Relaxed surfaces of Fe5Co4 (I4/mmm)

Miller indices refer to the conventional cell with roughly a = 2.8 Å, c = 25.5 Å. A slab's termination, or an adsorbate's site, needn't be the most stable one. Unless it was free, the lattice is the bulk crystal's, which may come from another functional.

A (1 1 14) slab (32 Co and 40 Fe atoms, net moment 176.2 μB), relaxed in r2SCAN:
72
Lattice="4.0083 0 0 0 19.0196 0 0 0 24.8327" pbc="T T F"
Fe 0 1.959 7.212
Co 2.004 10.233 7.421
Co 0 18.53 7.527
Fe 2.004 7.741 7.665
Fe 0 16.021 7.768
Fe 2.004 5.17 7.851
Co 0 13.588 8.102
Co 2.004 2.815 8.231
Fe 2.004 0.439 8.383
Fe 0 11.16 8.383
Co 0 8.748 8.608
Co 2.004 17.025 8.713
Fe 0 6.349 8.829
Fe 2.004 14.597 8.96
Fe 0 3.864 9.061
Co 2.004 12.164 9.326
Co 0 1.408 9.498
Fe 2.004 9.715 9.649
Fe 0 17.994 9.775
Co 2.004 7.265 9.958
Co 0 15.554 10.084
Fe 2.004 4.838 10.257
Fe 0 13.119 10.369
Fe 2.004 2.346 10.537
Co 0 10.664 10.719
Co 2.004 18.936 10.836
Fe 0 8.225 11.003
Fe 2.004 16.504 11.122
Co 0 5.794 11.293
Co 2.004 14.077 11.427
Fe 0 3.374 11.612
Fe 2.004 11.639 11.724
Fe 0 0.871 11.863
Co 2.004 9.187 12.054
Co 0 17.459 12.183
Fe 2.004 6.751 12.355
Fe 0 15.027 12.478
Co 2.004 4.319 12.649
Co 0 12.591 12.779
Fe 2.004 1.888 12.97
Fe 0 10.139 13.109
Fe 2.004 18.404 13.221
Co 0 7.701 13.405
Co 2.004 15.984 13.54
Fe 0 5.274 13.71
Fe 2.004 13.553 13.829
Co 0 2.842 13.996
Co 2.004 11.114 14.114
Fe 0 0.412 14.296
Fe 2.004 8.659 14.464
Fe 0 16.939 14.575
Co 2.004 6.224 14.749
Co 0 14.513 14.875
Fe 2.004 3.784 15.057
Fe 0 12.063 15.184
Co 2.004 1.351 15.335
Co 0 9.614 15.507
Fe 2.004 17.914 15.772
Fe 0 7.181 15.873
Fe 2.004 15.429 16.003
Co 0 4.753 16.12
Co 2.004 13.03 16.225
Fe 0 2.319 16.45
Fe 2.004 10.618 16.45
Co 0 18.963 16.601
Co 2.004 8.19 16.731
Fe 0 16.608 16.982
Fe 2.004 5.757 17.065
Fe 0 14.037 17.168
Co 2.004 3.248 17.306
Co 0 11.545 17.412
Fe 2.004 0.799 17.621
